Relaxed structures: amorphous SiO2/HfO2 with an oxide layer of 75% Ac and 25% Cs

Each slab has the added oxide between SiO2 below and HfO2 above. Learned potentials melted, quenched and relaxed it. DFT then relaxed only its middle, for up to 12 steps.

A slab (Ac6Cs2Hf24O106Si24), relaxed in r2SCAN:
162
Lattice="10.5 0 0 0 10.5 0 0 0 30" pbc="T T F"
O 4.816 9.271 5.188
O 5.303 1.534 5.314
O 2.946 6.941 5.411
O 7.318 10.379 5.399
O 1.127 8.597 5.502
O 5.71 4.229 5.615
Si 5.718 0.02 5.762
O 1.994 0.681 5.831
O 5.503 6.865 5.896
Si 4.252 7.87 5.904
O 0.053 6.23 5.978
O 7.854 5.862 6.114
Si 1.434 7.113 6.097
O 9.991 10.393 6.105
Si 5.011 2.874 6.196
O 3.381 3.003 6.162
O 0.699 2.908 6.271
Si 1.025 9.971 6.33
Si 8.499 0.38 6.411
O 8.59 2.023 6.389
Si 6.28 5.552 6.402
Si 2.096 2.129 6.587
Si 9.253 5.872 6.946
Si 9.8 2.844 7.119
O 5.594 0.103 7.385
O 3.852 8.416 7.371
O 9.397 4.352 7.485
O 5.571 2.79 7.741
O 1.685 7.072 7.716
O 1.512 9.627 7.86
O 8.112 10.235 7.854
O 6.005 5.307 8.003
O 2.183 1.842 8.192
O 9.069 6.907 8.21
Si 2.499 8.381 8.252
O 10.091 1.973 8.455
Si 6.66 10.375 8.567
Si 5.738 3.947 8.88
O 7.049 1.228 9.414
O 1.262 4.157 9.506
O 4.213 3.929 9.616
O 5.877 9.429 9.611
Si 0.258 2.8 9.721
O 2.996 8.48 9.771
Si 8.953 6.931 9.868
O 6.819 3.659 10.03
Ac 3.086 0.58 10.056
Si 2.768 4.559 10.191
O 3.087 6.123 10.232
O 7.532 7.634 10.324
Si 7.738 2.342 10.375
O 1.036 10.125 10.389
O 9.274 2.858 10.508
O 10.107 7.93 10.474
O 9.095 5.552 10.597
O 1.188 2.059 10.807
Si 6.307 8.481 10.884
Si 3.374 7.538 11.129
Si 10.481 9.332 11.194
O 5.057 7.511 11.262
O 9.113 10.187 11.47
O 2.528 4.052 11.747
O 7.356 1.69 11.827
O 3.274 9.08 12.15
O 6.695 9.532 12.109
Si 1.919 2.562 12.217
Si 7.844 0.201 12.321
O 3.132 1.56 12.367
O 2.336 6.969 12.387
Ac 10.444 5.408 12.627
O 0.614 8.974 12.71
Cs 6.052 4.788 12.773
Si 2.131 8.443 13.134
O 0.697 2.752 13.216
O 8.78 4.024 13.73
O 8.315 0.516 13.836
O 9.267 6.961 14.018
Hf 9.514 2.228 14.351
O 2.172 8.446 14.736
Cs 4.362 0.446 14.923
O 0.815 4.887 14.936
Ac 9.75 9.103 15.025
O 0.128 0.99 15.434
Ac 8.86 5.496 15.9
O 8.761 2.792 16.088
Si 1.465 5.184 16.358
O 2.953 5.901 16.431
O 5.468 2.47 16.711
O 0.582 6.481 16.921
Hf 2.277 7.945 16.888
O 8.746 7.962 16.908
O 0.694 9.172 17.004
O 7.08 4.643 17.311
Hf 7.247 2.562 17.431
O 1.206 3.909 17.356
O 3.79 9.057 17.422
Ac 0.062 1.341 17.849
O 8.099 0.753 17.862
Ac 4.373 4.331 18.042
Hf 10.076 7.948 18.367
O 9.156 3.537 18.779
O 9.385 6.093 18.986
O 1.677 7.85 18.966
O 5.595 0.407 19.123
O 5.805 5.894 19.057
O 2.302 0.569 19.207
O 2.355 5.291 19.189
Hf 0.425 4.588 19.339
Hf 7.676 4.951 19.309
Hf 3.898 9.812 19.272
O 6.627 3.083 19.436
O 9.578 9.553 19.412
Hf 7.643 10.054 19.446
O 6.746 8.388 19.791
O 0.875 2.77 20.035
O 4.033 2.927 20.145
O 3.959 8.194 20.4
Hf 2.384 6.7 20.592
Hf 5.714 1.757 20.668
Hf 2.496 1.915 20.693
Hf 5.702 6.97 20.711
O 7.38 0.599 21.091
O 0.672 5.647 21.081
O 7.306 5.657 21.142
O 4.029 0.498 21.171
O 4.044 5.75 21.209
O 2.249 1.701 22.79
O 5.744 1.697 22.791
O 9.249 1.696 22.796
O 5.746 6.947 22.8
O 9.246 6.946 22.8
O 2.251 6.95 22.798
O 2.243 4.424 22.992
O 5.745 4.423 22.992
O 9.249 4.42 22.991
O 2.245 9.675 22.995
O 5.747 9.669 22.99
O 9.246 9.671 22.987
Hf 0.495 0.287 23.277
Hf 3.997 0.284 23.278
Hf 7.496 0.286 23.277
Hf 0.496 5.535 23.285
Hf 3.995 5.537 23.285
Hf 7.498 5.536 23.282
Hf 2.245 2.948 24.377
Hf 5.744 2.949 24.375
Hf 9.246 2.95 24.378
Hf 2.246 8.2 24.382
Hf 5.747 8.198 24.382
Hf 9.246 8.203 24.379
O 3.998 1.654 24.749
O 7.489 1.658 24.747
O 0.504 1.654 24.75
O 0.494 4.095 24.81
O 3.992 4.095 24.806
O 7.498 4.097 24.802
O 0.502 6.907 24.754
O 3.996 6.904 24.759
O 7.498 6.906 24.756
O 0.492 9.348 24.804
O 3.997 9.344 24.803
O 7.497 9.348 24.803

A slab (Ac6Cs2Hf24O106Si24), relaxed in r2SCAN:
162
Lattice="10.5 0 0 0 10.5 0 0 0 30" pbc="T T F"
O 3.835 1.949 5.269
O 5.42 7.312 5.268
O 7.179 9.641 5.429
O 4.566 9.791 5.351
O 4.214 4.76 5.516
O 2.009 0.063 5.702
O 2.869 7.014 5.807
O 0.617 8.298 5.759
Si 5.799 8.831 5.834
O 9.753 10.49 5.761
Si 3.579 0.453 5.912
O 0.619 5.64 5.895
Si 4.319 6.324 6.011
O 7.817 1.751 6.118
Si 3.627 3.347 6.115
Si 8.202 0.136 6.241
O 2.006 3.444 6.293
Si 0.658 9.84 6.257
O 9.778 3.491 6.403
Si 1.352 7.005 6.355
Si 0.667 4.243 6.725
Si 8.435 2.931 7.103
O 5.976 8.555 7.427
O 3.978 0.544 7.49
O 4.425 3.103 7.511
O 7.401 4.099 7.626
O 4.625 6.351 7.614
O 8.092 10.269 7.836
O 0.725 9.852 7.866
O 1.272 7.04 7.989
Si 4.677 1.736 8.349
O 0.771 4.534 8.324
Si 5.634 7.336 8.44
O 8.822 2.155 8.47
O 6.238 1.427 8.673
Si 7.788 0.97 8.884
O 6.863 6.361 8.89
Si 6.897 4.745 9.082
Si 0.817 5.953 9.08
O 9.836 6.482 9.476
Si 0.772 10.236 9.484
O 5.491 4.265 9.645
O 4.947 8.026 9.71
O 3.969 1.824 9.788
O 2.307 10.422 9.865
O 0.117 1.074 10.213
O 7.781 0.193 10.321
O 7.993 4.444 10.254
O 0.223 8.926 10.255
O 1.669 5.789 10.427
Si 9.888 7.605 10.63
Si 3.298 0.727 10.845
Ac 3.516 4.236 10.834
O 8.379 8.079 10.881
O 0.548 3.658 11.172
Si 4.836 8.484 11.261
O 4.229 10.008 11.337
Si 7.782 9.504 11.422
Si 10.409 2.134 11.486
O 8.78 2.369 11.608
Si 8.171 3.861 11.747
O 6.324 8.879 11.866
O 2.99 1.769 12.012
Si 0.355 5.155 12.043
O 10.422 6.831 11.965
O 4.158 7.331 12.103
O 9.267 4.788 12.547
O 6.805 3.846 12.607
O 8.524 9.847 12.786
O 0.397 1.686 12.95
O 4.291 4.311 13.122
O 1.545 5.08 13.124
Cs 5.592 0.713 13.55
Si 5.779 4.333 13.813
Ac 8.104 7.247 13.819
O 6.08 5.865 14.236
Ac 2.367 2.908 14.268
Ac 3.439 6.618 14.309
O 3.25 8.941 14.633
Ac 9.53 0.58 14.733
O 5.714 3.265 15.012
O 8.346 2.754 15.113
O 9.604 6.031 15.066
O 8.011 9.031 15.465
O 0.884 9.868 15.533
O 3.08 0.961 15.593
Si 2.475 9.9 15.638
Hf 9.442 4.312 15.886
O 3.224 4.641 15.886
O 0.523 2.908 16.09
O 5.74 0.719 16.444
Hf 6.854 2.56 16.575
O 7.704 4.401 16.951
Hf 6.9 9.648 16.952
O 8.291 0.972 17.069
O 5.51 8.352 17.245
O 2.993 9.596 17.191
Hf 3.935 1.005 17.536
O 4.702 2.856 17.706
O 3.19 6.71 17.727
O 10.138 4.739 17.776
Hf 3.787 4.821 17.788
Cs 10.382 7.782 18.017
Hf 0.878 3.026 18.11
O 2.031 1.326 18.403
Hf 3.905 8.305 18.505
O 7.196 2.687 18.703
O 2.318 4.121 18.814
O 7.6 9.699 18.826
Hf 8.403 4.4 18.896
O 7.853 6.309 18.881
O 4.897 0.123 19.114
Hf 8.598 1.039 19.138
O 9.798 2.732 19.28
O 5.138 5.108 19.417
O 10.215 0.053 19.654
O 2.423 8.83 19.86
Hf 1.622 0.057 20.136
O 5.162 7.979 20.084
Hf 6.546 6.399 20.322
Ac 5.294 2.745 20.353
Hf 6.357 9.626 20.425
O 7.376 0.998 20.774
O 7.559 4.612 20.812
O 7.584 8.138 20.934
O 2.891 1.283 20.955
O 1.21 2.915 22.508
O 6.456 2.931 22.507
O 1.214 6.418 22.509
O 6.459 6.421 22.507
O 1.207 9.924 22.503
O 6.458 9.919 22.5
O 3.735 2.925 22.706
O 8.984 2.925 22.701
O 3.737 6.422 22.703
O 8.989 6.419 22.696
O 3.735 9.924 22.695
O 8.981 9.92 22.706
Hf 2.619 1.173 22.989
Hf 7.872 1.173 22.988
Hf 2.622 4.673 22.994
Hf 7.868 4.673 22.992
Hf 2.622 8.174 22.986
Hf 7.871 8.168 22.988
Hf 5.205 2.925 24.093
Hf 10.456 2.92 24.09
Hf 5.207 6.424 24.092
Hf 10.455 6.419 24.09
Hf 5.205 9.923 24.083
Hf 10.458 9.92 24.088
O 1.249 1.168 24.462
O 4.058 1.171 24.514
O 6.498 1.175 24.455
O 9.309 1.174 24.516
O 1.248 4.669 24.464
O 4.058 4.676 24.523
O 6.499 4.676 24.466
O 9.307 4.673 24.518
O 1.249 8.175 24.456
O 4.058 8.177 24.513
O 6.499 8.174 24.459
O 9.309 8.166 24.516

A slab (Ac6Cs2Hf24O106Si24), relaxed in r2SCAN:
162
Lattice="10.5 0 0 0 10.5 0 0 0 30" pbc="T T F"
O 3.696 0.195 5.216
O 1.957 2.213 5.253
O 0.95 10.071 5.303
O 6.264 9.827 5.416
O 7.103 7.134 5.589
O 8.821 9.131 5.599
Si 2.177 0.62 5.676
O 6.562 4.452 5.684
O 9.173 5.46 5.679
O 1.336 4.87 5.77
O 0.394 7.495 5.931
O 3.919 3.954 6.028
Si 7.304 8.705 6.044
Si 5.102 0.3 6.072
Si 2.313 3.588 6.12
Si 7.601 5.665 6.126
Si 10.387 9.056 6.087
O 5.554 1.892 6.192
Si 0.138 5.901 6.28
Si 5.445 3.518 6.486
O 2.238 0.575 7.284
O 10.259 9.547 7.629
O 4.855 10.169 7.556
O 2.057 3.175 7.667
O 7.612 5.646 7.748
O 6.982 8.707 7.657
O 0.058 5.784 7.895
O 5.776 3.847 8.076
Si 1.889 1.726 8.352
Si 5.565 8.991 8.422
O 4.657 7.613 8.461
O 0.335 1.472 8.748
Si 6.919 4.729 8.88
O 2.04 7.069 9.045
Si 10.296 10.442 8.958
Si 0.832 5.99 9.282
O 8.796 0.309 9.534
O 3.03 1.607 9.465
Si 3.563 7.204 9.637
O 8.035 4.075 9.923
O 5.714 9.588 9.926
O 1.47 4.737 10.124
O 6.287 5.63 10.116
O 10.106 6.441 10.223
O 0.519 9.642 10.219
O 3.815 5.758 10.359
Si 3.803 1.94 10.818
O 5.287 2.545 10.811
O 3.577 8.398 10.755
Si 8.744 0.854 11.089
Si 2.752 4.853 11.183
Si 7.366 4.989 11.163
Si 4.707 9.505 11.211
O 3.88 0.454 11.546
O 9.916 1.837 11.482
O 2.972 3.203 11.477
O 7.327 1.36 11.607
Si 9.799 6.402 11.795
Si 0.023 9.406 11.759
O 8.127 6.286 11.852
O 8.976 9.908 11.92
Si 6.252 2.428 12.152
O 6.91 3.96 12.323
O 10.424 7.845 12.258
O 2.403 5.427 12.617
O 5.437 9.181 12.575
O 0.98 10.138 12.845
Ac 0.746 3.109 12.942
O 10.261 5.346 12.864
O 5.569 1.984 13.504
Ac 7.597 8.287 13.812
Ac 3.982 0.185 14.344
O 2.389 2.091 14.415
Si 0.405 10.252 14.449
Ac 1.559 6.861 14.572
O 9.842 9.045 14.588
O 10.279 1.238 14.75
O 6.224 6.888 15.096
O 3.714 8.011 15.168
O 0.863 4.112 15.39
O 5.957 9.429 15.402
O 1.701 10.085 15.351
Cs 7.123 4.247 15.573
Si 5.216 7.978 15.797
Hf 1.216 2.244 16.034
O 9.444 6.173 16.021
O 1.712 6.238 16.84
Cs 8.656 10.017 17.019
Hf 0.069 5.098 17.083
O 2.638 2.163 17.358
O 5.198 7.82 17.446
O 10.18 3.004 17.481
Ac 2.566 7.385 18.778
O 7.934 3.585 19.069
O 4.546 5.885 19.134
O 0.205 5.96 19.093
O 0.352 8.657 19.094
O 4.01 0.602 19.184
O 0.616 0.865 19.2
O 8.059 0.979 19.242
Ac 5.906 2.207 19.156
O 7.811 6.214 19.194
Hf 6.049 7.286 19.233
Hf 2.415 1.934 19.325
Hf 9.592 2.417 19.472
O 7.624 8.746 19.468
O 1.057 3.389 19.794
Hf 9.339 7.558 19.761
O 3.774 3.294 19.913
O 4.986 8.542 20.24
Hf 7.734 4.811 20.74
O 2.384 8.945 20.745
Hf 0.688 10.037 20.751
Hf 7.884 10.279 20.842
Hf 4.401 4.91 20.854
Hf 0.607 4.964 20.857
Hf 4.058 10.098 20.892
O 6.084 3.699 20.985
O 9.45 3.724 21.079
O 2.472 5.861 21.115
O 6.011 0.685 21.205
O 6.086 6.25 21.243
O 9.472 8.953 21.227
O 2.394 0.981 21.289
O 9.52 1.014 21.295
O 9.471 6.266 21.332
O 0.737 5.042 22.959
O 4.24 5.044 22.96
O 7.742 5.043 22.957
O 0.736 10.293 22.961
O 4.233 10.293 22.96
O 7.737 10.293 22.96
O 0.74 2.321 23.159
O 4.241 2.32 23.16
O 7.743 2.322 23.157
O 0.74 7.571 23.155
O 4.24 7.572 23.155
O 7.739 7.571 23.152
Hf 2.489 1.209 23.446
Hf 5.992 1.211 23.445
Hf 9.49 1.208 23.446
Hf 2.49 6.46 23.442
Hf 5.989 6.459 23.44
Hf 9.49 6.459 23.439
Hf 0.74 3.795 24.547
Hf 4.241 3.795 24.547
Hf 7.743 3.798 24.545
Hf 0.738 9.045 24.545
Hf 4.239 9.046 24.545
Hf 7.738 9.043 24.544
O 2.491 5.09 24.915
O 5.992 5.091 24.914
O 9.49 5.094 24.918
O 2.487 10.34 24.919
O 5.987 10.341 24.917
O 9.488 10.342 24.921
O 2.49 2.649 24.974
O 5.994 2.651 24.971
O 9.491 2.652 24.971
O 2.489 7.9 24.967
O 5.99 7.899 24.968
O 9.487 7.9 24.964

A slab (Ac6Cs2Hf24O106Si24), relaxed in r2SCAN:
162
Lattice="10.5 0 0 0 10.5 0 0 0 30" pbc="T T F"
O 8.274 3.358 5.237
O 6.327 1.685 5.318
O 5.627 4.313 5.552
O 10.084 5.055 5.646
O 4.597 10.316 5.678
O 1.891 0.118 5.777
Si 6.782 3.162 5.809
O 0.167 2.249 5.951
Si 9.652 3.538 6.093
O 1.067 7.062 6.099
O 9.02 7.674 6.118
O 9.786 10.264 6.078
Si 5.993 0.391 6.246
O 7.184 9.766 6.18
O 3.271 8.268 6.318
O 3.303 5.57 6.393
Si 3.222 9.884 6.398
Si 0.534 0.724 6.48
Si 10.114 6.482 6.456
Si 8.67 9.215 6.609
Si 4.653 4.762 6.818
Si 2.508 6.942 6.81
O 6.888 3.154 7.437
O 4.352 3.371 7.654
O 9.363 3.619 7.676
O 5.704 0.952 7.77
O 5.41 5.811 7.784
O 9.987 6.098 8.048
O 3.261 10.345 7.95
O 0.81 0.624 8.11
Si 5.638 2.513 8.243
O 8.748 9.251 8.23
O 2.224 7.022 8.403
Si 9.175 4.836 8.715
O 6.569 7.898 8.728
Si 2.168 0.381 9
O 7.698 5.417 8.979
Si 6.348 6.304 8.983
Si 7.814 8.695 9.466
O 2.55 1.797 9.739
O 5.911 2.619 9.794
Si 2.516 6.846 9.947
O 9.76 4.497 10.164
O 1.911 9.897 10.236
O 5.66 5.904 10.393
O 8.701 7.779 10.397
O 3.661 7.937 10.384
O 7.145 9.845 10.426
O 2.696 5.349 10.47
Cs 9.707 1.585 10.748
O 1.391 7.543 10.999
Si 2.516 8.773 11.217
Si 2.838 1.91 11.356
Si 5.767 2.302 11.371
O 4.391 1.475 11.566
Ac 9.436 6.196 11.806
Si 5.817 5.374 11.925
O 6.923 1.354 11.965
Si 6.973 10.194 12.02
O 2.883 3.398 12.056
O 5.891 3.735 12.068
Si 2.923 5.003 12.054
O 1.787 1.14 12.24
O 4.314 5.644 12.574
O 7.111 5.959 12.636
O 2.983 9.07 12.702
O 5.55 9.717 12.685
O 1.697 5.492 12.992
O 8.142 9.77 13.002
Si 4.251 9.543 13.648
O 0.093 3.538 13.785
Si 0.791 4.877 14.267
O 10.184 6.124 14.403
O 3.784 0.278 14.54
Ac 1.974 1.989 14.489
O 4.758 8.376 14.715
O 2.328 7.717 15.339
Ac 7.537 9.942 15.409
Cs 7.275 5.387 15.53
O 1.66 4.709 15.614
Hf 0.469 7.406 15.742
Si 3.865 7.546 15.826
O 10.093 9.169 15.764
O 4.347 6.014 15.928
O 3.59 2.769 16.277
O 6.176 0.983 16.477
O 1.313 1.028 16.601
O 7.393 8.001 16.817
O 8.97 1.07 17.067
Hf 3.663 4.502 17.062
Ac 3.976 0.483 17.255
O 3.956 8.228 17.291
Hf 10.44 10.335 17.352
O 0.135 6.804 17.483
Ac 7.117 2.463 18.15
Ac 0.713 2.897 18.328
O 5.23 4.293 18.304
O 9.086 3.971 18.621
O 2.373 4.618 18.552
O 1.415 9.416 18.56
Hf 7.337 8.004 18.737
O 9.16 9.199 18.735
O 5.677 9.321 18.866
O 2.537 1.404 19.239
O 5.163 1.457 19.215
O 5.854 6.717 19.24
O 2.207 7.151 19.314
Hf 0.215 7.673 19.291
Hf 4.106 7.857 19.324
O 8.705 6.719 19.481
O 10.49 0.922 19.633
O 7.539 1.128 20.204
Hf 1.834 10.485 20.247
Hf 9.166 4.949 20.337
Hf 5.386 4.951 20.298
Hf 5.763 0.096 20.396
Hf 2.191 5.38 20.452
Hf 9.015 10.355 20.451
O 0.33 6.248 20.667
O 3.747 9.421 20.652
O 0.402 3.801 20.773
O 7.242 4.163 20.768
O 3.974 6.406 20.77
O 7.358 9.079 20.824
O 3.774 3.905 20.889
O 0.238 9.105 20.911
O 2.055 5.071 22.506
O 5.557 5.075 22.507
O 9.048 5.076 22.508
O 2.055 10.32 22.501
O 5.556 10.324 22.503
O 9.047 10.324 22.502
O 2.058 2.545 22.697
O 5.56 2.547 22.702
O 9.058 2.548 22.7
O 2.058 7.794 22.698
O 5.558 7.796 22.703
O 9.056 7.797 22.7
Hf 0.308 3.66 22.988
Hf 3.808 3.66 22.988
Hf 7.308 3.665 22.991
Hf 0.308 8.909 22.984
Hf 3.809 8.909 22.985
Hf 7.307 8.914 22.988
Hf 2.058 1.073 24.084
Hf 5.559 1.074 24.088
Hf 9.057 1.075 24.086
Hf 2.058 6.324 24.088
Hf 5.559 6.325 24.092
Hf 9.056 6.326 24.091
O 0.309 2.22 24.513
O 3.807 2.22 24.514
O 7.309 2.222 24.514
O 0.306 5.03 24.459
O 3.808 5.029 24.461
O 7.306 5.031 24.47
O 0.308 7.472 24.514
O 3.807 7.472 24.515
O 7.309 7.473 24.517
O 0.305 10.279 24.454
O 3.807 10.279 24.456
O 7.306 10.28 24.464

A slab (Ac6Cs2Hf24O106Si24), relaxed in r2SCAN:
162
Lattice="10.5 0 0 0 10.5 0 0 0 30" pbc="T T F"
O 10.432 10.447 5.028
O 2.629 0.649 5.129
O 0.204 5.222 5.126
O 2.8 4.302 5.246
O 7.85 9.579 5.152
O 0.784 2.546 5.307
O 8.093 5.905 5.317
O 5.471 4.987 5.358
O 6.049 7.687 5.511
O 9.876 7.841 5.48
O 5.212 10.276 5.525
Si 1.084 0.961 5.61
Si 1.238 4.073 5.707
Si 9.383 9.387 5.721
O 4.524 2.376 5.842
Si 6.55 6.152 5.824
Si 9.622 6.257 5.827
Si 4.257 4.004 5.941
Si 6.425 9.243 5.909
Si 4.026 0.804 5.998
O 1.032 0.646 7.198
O 1.184 4.244 7.319
O 9.28 9.691 7.327
O 6.723 6.075 7.419
O 9.85 6.064 7.446
O 3.598 0.367 7.531
O 4.113 4.438 7.499
O 6.734 9.429 7.511
Si 2.177 0.593 8.32
Si 0.467 5.274 8.339
Si 8.024 10.09 8.275
O 7.815 1.216 8.365
O 5.628 2.714 8.645
Si 6.302 6.542 8.848
Si 4.771 4.055 8.923
O 2.264 2.048 9.016
O 5.21 7.703 9.144
O 1.595 6.112 9.152
Si 6.908 2.04 9.407
O 10.004 4.557 9.46
O 5.719 5.199 9.541
O 7.711 6.991 9.48
O 1.857 10.066 9.561
O 8.216 9.596 9.781
O 3.706 3.832 10.118
O 7.851 3.126 10.172
O 6.291 0.963 10.413
Si 2.913 2.455 10.429
Si 8.979 4.179 10.653
Si 1.926 6.619 10.678
Si 4.849 7.827 10.736
O 3.493 6.972 10.948
O 1.099 7.965 10.938
O 3.863 1.338 11.047
Si 7.687 6.934 11.081
Si 1.3 9.59 11.076
O 4.747 9.368 11.197
Si 8.732 9.621 11.327
O 10.265 10.155 11.307
Si 5.153 0.448 11.422
O 8.183 5.419 11.401
O 1.765 2.755 11.5
O 6.129 7.165 11.553
O 1.444 5.443 11.707
O 8.682 8.007 11.735
O 9.907 3.664 11.878
Si 0.98 3.96 12.238
O 7.816 10.402 12.329
O 2.092 10.009 12.393
O 5.569 0.659 12.952
Si 7.083 0.484 13.847
O 1.21 3.808 13.797
Cs 5.931 4.667 13.842
Cs 9.496 6.201 13.915
Ac 0.778 1.06 14.216
O 8.52 1.321 14.184
O 4.091 6.863 14.27
Ac 3.945 9.176 14.378
O 6.844 9.505 14.556
O 1.42 7.631 14.925
O 2.953 0.848 15.14
O 6.335 1.569 15.104
Ac 2.501 5.557 15.206
O 8.055 4.246 16.034
O 0.443 9.907 15.979
Hf 8.079 2.174 16.064
O 10.102 2.074 16.361
O 8.877 7.792 16.533
O 4.286 4.687 16.605
O 6.498 6.875 16.63
Hf 0.449 7.903 16.594
Hf 7.068 9.034 16.556
O 5.153 9.73 16.712
O 8.348 0.093 16.802
Ac 4.486 1.585 16.844
O 10.45 5.771 16.809
Hf 8.313 5.876 17.183
Hf 10.342 0.487 17.562
O 2.097 7.12 17.683
O 6.972 2.118 17.852
Hf 5.088 5.939 17.886
O 1.596 1.419 18.219
O 0.477 9.002 18.414
O 6.825 5.181 18.574
O 6.983 8.745 18.65
Ac 0.862 4.968 19.058
O 9.176 6.117 19.138
O 4.317 7.53 19.07
O 9.219 0.568 19.307
O 4.084 4.897 19.331
Hf 2.259 8.346 19.3
O 4.286 2.023 19.445
O 3.618 9.991 19.41
Hf 7.701 1.836 19.607
O 9.031 3.426 19.737
Hf 5.376 9.075 19.751
Hf 2.46 1.229 19.919
Ac 9.037 8.645 20.021
Hf 7.857 4.964 20.313
O 1.365 6.98 20.419
O 2.169 3.219 20.55
O 6.714 0.127 20.553
O 6.539 3.349 20.603
Hf 4.502 3.616 20.628
O 1.353 10.177 20.602
O 7.255 6.887 20.875
O 5.123 8.727 21.834
O 5.091 5.148 22.135
O 10.379 5.126 22.103
O 10.338 8.524 22.219
O 10.459 1.573 22.28
O 5.199 1.661 22.323
O 2.465 5.165 22.326
O 2.388 8.627 22.266
O 2.405 1.509 22.412
Hf 1.565 3.373 22.553
O 7.66 4.866 22.615
Hf 1.358 6.827 22.572
Hf 1.276 10.323 22.636
Hf 6.391 10.322 22.559
Hf 6.601 6.692 22.743
O 7.636 8.718 22.786
O 7.71 1.233 23.211
Hf 6.512 3.171 23.701
Hf 3.875 8.6 23.68
Hf 9.239 5.051 23.799
Hf 3.994 5.301 23.834
Hf 9.297 8.393 23.837
Hf 3.927 1.414 23.933
Hf 9.472 1.714 23.932
O 3.151 3.378 24.004
O 0.235 3.377 24.079
O 0.044 6.803 24.141
O 5.223 7.13 24.117
O 5.17 10.137 24.129
O 2.731 6.918 24.17
O 2.62 10.26 24.242
O 8.104 6.743 24.26
O 10.143 10.288 24.285
O 8.322 3.323 24.641
O 5.683 4.656 24.621
O 5.452 2.104 24.941

A slab (Ac6Cs2Hf24O106Si24), relaxed in r2SCAN:
162
Lattice="10.5 0 0 0 10.5 0 0 0 30" pbc="T T F"
O 8.019 7.15 5.111
O 6.321 9.27 5.216
O 5.318 6.712 5.363
O 4.869 4.063 5.504
O 8.17 0.663 5.566
O 5.598 1.404 5.738
Si 6.573 7.713 5.689
O 0.346 6.641 5.758
O 3.066 2.214 5.916
Si 6.651 0.181 6.003
O 2.818 5.676 6.01
Si 4.449 5.534 6.104
Si 9.285 6.987 6.149
O 0.367 1.914 6.154
Si 4.62 2.615 6.236
O 8.524 3.012 6.335
Si 9.27 1.555 6.431
O 1.88 10.378 6.481
Si 1.857 1.486 6.713
Si 1.638 6.504 6.76
O 9.398 8.479 6.802
O 8.886 5.684 7.032
O 2.342 7.92 7.08
O 6.735 7.722 7.309
Si 8.494 4.187 7.448
O 6.513 10.289 7.601
O 4.791 5.529 7.699
Si 1.972 9.331 7.715
O 9.37 0.597 7.755
O 4.869 2.918 7.838
O 7.057 4.287 8.148
Si 9.541 9.507 8.058
O 1.124 5.967 8.227
O 2.27 1.735 8.301
Si 6.81 8.898 8.419
O 9.59 3.572 8.476
Si 5.484 4.293 8.493
O 0.569 9.319 8.551
O 3.149 9.835 8.707
O 8.374 9.006 9.066
Si 3.177 0.862 9.374
O 5.801 8.665 9.623
O 4.694 1.159 9.845
Si 1.275 5.439 9.78
O 2.047 4 9.997
O 5.225 4.437 10.034
Si 9.557 3.679 10.091
O 7.378 0.72 10.312
O 10.282 5.105 10.412
O 0.009 2.424 10.551
O 1.904 6.637 10.626
O 2.306 1.274 10.714
Si 5.929 0.958 10.908
O 8.177 3.57 10.904
Si 1.592 2.753 10.989
Si 5.357 8.616 11.209
Ac 9.386 0.019 11.317
O 3.761 8.309 11.291
O 5.499 10.146 11.806
Si 2.717 7.215 11.931
O 6.119 2.231 11.967
O 6.218 7.525 11.962
Ac 5.585 5.261 12.13
Si 7.637 2.831 12.323
O 1.605 3.072 12.527
O 3.47 6.072 12.731
O 8.763 1.799 12.811
O 1.698 8.085 12.845
O 9.703 8.82 12.794
O 7.448 4.04 13.36
Cs 3.01 0.492 13.7
Si 0.275 7.994 13.679
Ac 10.291 3.967 14.029
O 10.317 6.451 13.998
O 0.477 8.742 15.116
O 1.296 2.974 15.522
O 9.251 4.44 16.241
Ac 9.126 6.971 16.321
Cs 5.724 4.556 16.587
O 2.46 0.827 16.667
Si 1.998 2.414 16.837
O 8.559 9.301 17.06
O 8.898 1.376 17.301
Ac 0.707 9.778 17.257
O 3.348 3.097 17.396
O 7.363 6.579 17.78
O 0.475 7.393 17.766
Hf 9.329 3.356 17.878
Si 8.238 0.054 17.977
O 0.819 2.368 18.069
O 6.748 0.394 18.624
O 7.5 3.359 18.627
Ac 4.101 1.306 18.792
O 9.927 4.941 19.268
O 9.183 10.374 19.394
O 1.978 0.116 19.462
O 2.479 8.07 19.519
O 5.573 5.561 19.648
Hf 0.59 6.797 19.639
O 5.524 8.182 19.557
O 2.336 5.563 19.663
Hf 7.211 6.917 19.652
O 9.153 7.592 19.795
O 9.425 2.439 19.935
Hf 7.467 1.829 20.062
Hf 3.964 6.822 20.104
Hf 0.815 1.688 20.152
O 2.619 2.638 20.265
O 5.537 2.556 20.279
Hf 9.368 4.202 21.142
Hf 9.217 9.198 21.102
Hf 2.281 9.401 21.101
Hf 2.162 4.311 21.209
Hf 5.941 4.277 21.171
O 0.562 8.282 21.173
Hf 5.706 9.371 21.243
O 4.075 0.171 21.396
O 7.603 5.585 21.362
O 7.401 8.288 21.376
O 7.374 0.313 21.523
O 0.523 0.281 21.61
O 0.549 3.103 21.608
O 7.628 3.135 21.596
O 4.03 5.285 21.639
O 0.481 5.61 21.6
O 4.005 8.098 21.637
O 2.27 4.399 23.272
O 5.765 4.4 23.275
O 9.275 4.403 23.274
O 2.265 9.65 23.267
O 5.775 9.651 23.268
O 9.27 9.652 23.267
O 2.274 1.678 23.455
O 5.769 1.679 23.461
O 9.271 1.678 23.461
O 2.271 6.924 23.465
O 5.77 6.926 23.463
O 9.268 6.927 23.463
Hf 0.522 0.559 23.748
Hf 4.02 0.561 23.746
Hf 7.52 0.561 23.749
Hf 0.52 5.808 23.757
Hf 4.02 5.807 23.758
Hf 7.519 5.811 23.755
Hf 2.273 3.143 24.853
Hf 5.769 3.143 24.856
Hf 9.273 3.143 24.854
Hf 2.27 8.394 24.852
Hf 5.771 8.395 24.852
Hf 9.27 8.398 24.852
O 0.525 4.436 25.232
O 4.016 4.434 25.231
O 7.52 4.437 25.226
O 0.519 9.688 25.223
O 4.018 9.684 25.214
O 7.522 9.69 25.224
O 0.524 1.994 25.274
O 4.02 1.991 25.281
O 7.52 1.997 25.277
O 0.518 7.246 25.28
O 4.022 7.244 25.283
O 7.519 7.247 25.281
